Relaxed structures: amorphous Y88Ta12 oxide

A learned potential made each cell by melting and quenching, and DFT then relaxed it at 0 K.

A cell of the glass, with its volume free (O61Ta4Y34), relaxed in r2SCAN+rVV10:
99
Lattice="11.2276 0 0 0 11.2276 0 0 0 11.2276" pbc="T T T"
O 6.859 7.962 0.066
Y 0.217 3.169 0.365
Y 2.438 0.484 0.487
O 6.779 10.786 0.716
O 4.254 2.009 0.899
O 4.172 7.522 0.914
Ta 11.203 6.223 0.999
O 4.496 4.936 1.135
Y 8.274 9.22 1.082
O 1.63 5.063 1.243
O 7.114 2.301 1.289
O 9.856 7.634 1.287
Y 6.233 6.349 1.401
Y 0.272 9.272 1.549
O 4.005 10.537 1.513
O 1.649 2.183 1.785
O 10.208 2.185 1.914
Y 5.649 0.754 2.178
Y 3.255 3.532 2.257
O 1.451 10.851 2.328
O 9.744 10.309 2.42
O 10.431 5.265 2.531
Y 3.202 6.908 2.712
O 0.967 7.358 2.741
Y 8.508 2.948 2.834
O 7.516 4.974 2.831
O 7.577 8.463 3.053
Y 0.384 1.32 3.367
O 5.297 6.635 3.405
Y 8.902 6.598 3.619
Y 3.015 10.282 3.725
O 4.837 2.92 3.848
O 5.224 10.518 3.868
O 2.939 5.15 4.038
O 7.57 1.088 4.123
Y 0.693 5.426 4.152
Y 8.67 10.008 4.338
O 1.084 3.167 4.513
Y 5.93 4.924 4.464
O 3.475 8.235 4.491
Y 5.836 8.421 4.739
O 9.782 2.287 4.754
O 3.156 0.963 4.891
O 1.067 10.487 5.057
O 9.983 5.204 5.202
O 7.329 6.498 5.231
O 9.661 8.211 5.207
Y 3.143 3.237 5.435
Y 5.378 0.706 5.509
Ta 8.498 1.537 5.937
O 6.946 10.024 5.86
O 1.1 6.687 6.059
Y 0.316 8.793 6.238
O 4.654 4.868 6.272
Y 3.319 6.729 6.293
O 9.248 11.094 6.321
O 6.751 2.232 6.397
Y 10.96 3.357 6.395
Y 2.183 0.13 6.781
Y 8.871 6.382 6.799
O 5.119 7.913 6.901
O 1.733 4.424 6.983
O 4.392 10.787 7.05
O 3.91 2.279 7.278
O 2.571 8.959 7.288
O 9.236 2.431 7.434
O 0.944 1.822 7.506
Y 5.699 3.597 7.836
Y 7.921 9.894 7.914
O 0.455 10.301 7.934
O 10.306 4.921 7.981
O 7.372 5.145 7.999
Ta 0.828 5.856 8.073
Ta 4.372 9.227 8.135
O 11.117 7.528 8.197
O 8.214 7.864 8.239
O 2.472 6.734 8.519
Y 2.437 3.072 8.745
O 6.037 9.782 9.022
Y 10.946 0.68 9.194
Y 6.627 6.898 9.294
Y 1.35 8.888 9.383
Y 8.751 4.139 9.49
O 4.273 4.22 9.526
O 4.586 7.629 9.54
O 6.926 2.598 9.551
O 8.972 10.86 9.601
O 1.323 4.774 9.655
O 3.336 10.002 9.738
O 1.431 1.845 10.244
O 9.785 2.345 10.31
Y 3.181 6.056 10.567
Y 7.983 1.136 10.78
O 7.031 5.219 10.804
O 0.625 10.396 10.866
O 10.252 5.114 11.05
Y 5.65 3.462 11.167
O 1.127 7.476 11.189
Y 5.021 9.32 11.181

A cell of the glass, with its volume free (O61Ta4Y34), relaxed in r2SCAN+rVV10:
99
Lattice="11.2209 0 0 0 11.2209 0 0 0 11.2209" pbc="T T T"
O 6.051 3.818 0
Y 1.941 1.221 0.173
O 0.761 3.064 0.274
O 8.953 4.461 0.284
O 9.423 1.345 0.605
O 5.097 9.053 0.627
O 6.587 1.322 0.707
Y 10.077 6.691 0.663
O 7.882 9.991 0.728
O 3.934 0.431 0.845
O 5.511 6.429 1.109
Y 7.157 4.978 1.426
Y 4.878 2.404 1.52
Y 3.064 9.707 1.479
Y 10.355 3.22 1.619
O 0.364 7.871 1.753
O 8.258 6.874 1.936
O 2.895 5.05 1.967
Y 6.728 8.513 2.047
O 1.277 11.057 2.034
Y 8.084 0.423 2.196
O 10.753 5.352 2.276
O 3.207 7.628 2.491
Ta 4.354 6.167 2.682
O 8.524 3.854 3.1
O 5.746 4.276 3.129
Y 1.286 6.288 3.162
Y 11.134 9.416 3.245
O 6.796 1.719 3.43
O 0.142 2.349 3.401
O 6.722 10.119 3.534
O 9.427 10.595 3.452
O 3.798 1.997 3.634
O 5.782 7.208 3.578
O 3.485 10.369 3.622
Y 1.816 0.992 3.852
Y 9.102 6.027 3.867
Y 5.243 0.279 4.419
Ta 7.176 3.317 4.436
O 3.693 5.676 4.478
O 9.594 8.008 4.481
O 1.209 7.851 4.638
O 10.942 5.397 4.978
O 0.828 10.48 5.002
Y 10.813 3.246 5.238
Y 8.351 9.833 5.246
Y 3.858 3.623 5.29
O 7.391 5.189 5.271
Y 2.757 9.258 5.328
O 5.772 2.604 5.599
Y 5.698 6.627 5.619
O 1.821 2.907 5.678
O 8.522 2.91 5.815
O 9.831 0.407 6.01
Y 11 7.276 6.238
O 4.158 7.944 6.35
O 4.119 10.82 6.343
O 6.842 11.105 6.383
O 7.101 8.158 6.52
Ta 11.192 10.623 6.881
O 1.524 0.586 7.031
O 9.875 9.097 7
O 4.803 5.148 7.1
O 11.119 2.866 7.436
Y 5.596 1.338 7.461
O 3.761 2.6 7.476
O 1.314 9.193 7.494
Y 5.526 9.404 7.474
Y 7.607 4.713 7.63
O 9.455 6.082 7.616
Y 9.057 1.578 7.695
Ta 1.828 2.44 7.713
Y 3.202 6.526 7.833
O 1.015 6.554 7.9
Y 8.34 7.874 8.438
O 10.568 0.079 8.597
O 6.506 2.964 8.566
Y 2.786 10.58 8.631
O 9.045 3.516 8.807
O 1.893 4.062 8.789
Y 10.908 4.78 8.763
O 3.831 8.405 8.912
O 4.867 11.18 8.949
O 6.905 6.23 9.064
O 2.068 1.349 9.284
O 7.928 0.631 9.398
Y 4.659 3.875 9.388
O 6.693 9.013 9.365
Y 0.825 8.146 9.606
O 3.756 5.813 9.896
O 9.932 8.432 10.088
Y 5.318 7.398 10.267
Y 7.823 2.653 10.517
O 0.444 6.073 10.486
Y 9.422 10.722 10.488
O 1.836 9.906 10.552
Y 5.971 10.788 10.777
O 3.496 2.967 11.1
Y 2.127 4.694 11.146

A cell of the glass, with its volume free (O61Ta4Y34), relaxed in r2SCAN+rVV10:
99
Lattice="11.2692 0 0 0 11.2692 0 0 0 11.2692" pbc="T T T"
O 3.793 3.758 0.157
O 6.953 6.791 0.201
Ta 2.003 2.534 0.342
O 0.582 1.309 0.478
O 9.438 3.867 0.479
O 3.591 6.718 0.576
O 6.671 3.783 0.84
O 7.607 9.709 0.889
O 8.632 1.204 1.034
O 10.527 9.136 1.092
O 1.987 10.207 1.055
O 9.518 6.623 1.177
Ta 5.183 2.719 1.274
O 4.498 9.371 1.283
O 3.398 1.531 1.438
Y 11.056 4.784 1.531
O 1.008 6.712 1.551
Y 2.592 8.341 1.876
Y 8.303 2.982 2.141
O 1.575 3.416 2.137
Y 9.316 10.762 2.072
Y 7.509 6.78 2.315
Ta 10.669 7.655 2.404
Y 3.046 5.163 2.474
Y 6.105 10.198 2.533
O 5.908 1.483 2.55
O 4.753 3.972 2.75
O 10.119 3.537 3.141
O 7.66 4.89 3.42
O 9.074 8.085 3.405
Y 3.572 0.944 3.546
O 10.786 6.039 3.535
O 6.278 8.17 3.534
O 3.216 7.035 3.565
O 0.723 8.581 3.574
O 7.872 10.615 3.695
O 10.359 0.555 3.864
Y 0.487 2.517 4.164
O 4.53 10.399 4.187
O 1.714 0.687 4.441
O 1.832 4.518 4.63
Y 6.021 3.888 4.666
O 4.306 2.351 4.983
Y 9.363 4.937 4.998
Y 1.215 6.611 4.955
Y 4.429 8.274 4.988
Y 0.441 10.284 5.006
Y 7.811 8.835 5.17
Y 8.635 0.629 5.31
O 7.034 2.11 5.586
O 10.036 2.949 5.732
O 4.667 5.177 5.736
O 9.661 9.894 5.921
O 2.503 7.979 6.03
Y 5.293 0.744 6.323
Y 3.122 3.705 6.334
O 7.49 4.78 6.304
O 10.688 6.261 6.281
O 6.947 10.51 6.279
O 6.146 7.823 6.422
O 1.237 2.399 6.588
O 0.884 10.265 7.154
O 4.023 10.271 7.241
O 9.344 1.171 7.411
O 3.81 1.937 7.504
Ta 10.844 2.452 7.473
Y 5.656 5.871 7.504
Y 7.686 2.888 7.666
Y 2.24 0.553 8.019
Y 5.945 9.418 8.024
Y 2.474 8.6 8.072
Y 9.954 10.288 8.113
O 6.269 1.254 8.29
O 3.737 4.565 8.372
Y 10.726 6.379 8.429
O 10.325 3.936 8.456
O 1.558 6.718 8.84
O 0.221 1.27 8.862
O 6.399 4.302 8.888
O 4.595 7.514 8.897
O 7.958 9.54 8.989
Y 4.773 2.713 9.272
O 10.749 8.629 9.374
O 8.866 6.44 9.466
O 2.326 10.211 9.608
O 8.15 2.448 9.769
O 2.813 1.635 10.068
Y 2.821 5.55 10.07
O 5.455 10.067 10.089
Y 7.332 0.25 10.308
O 9.68 11.09 10.315
Y 7.848 4.815 10.477
Y 10.04 2.029 10.598
Y 8.877 8.317 10.668
Y 0.476 10.308 10.831
O 1.133 4.091 10.868
Y 5.246 7.994 10.992
O 5.488 1.444 11.066
Y 3.751 11.013 11.136
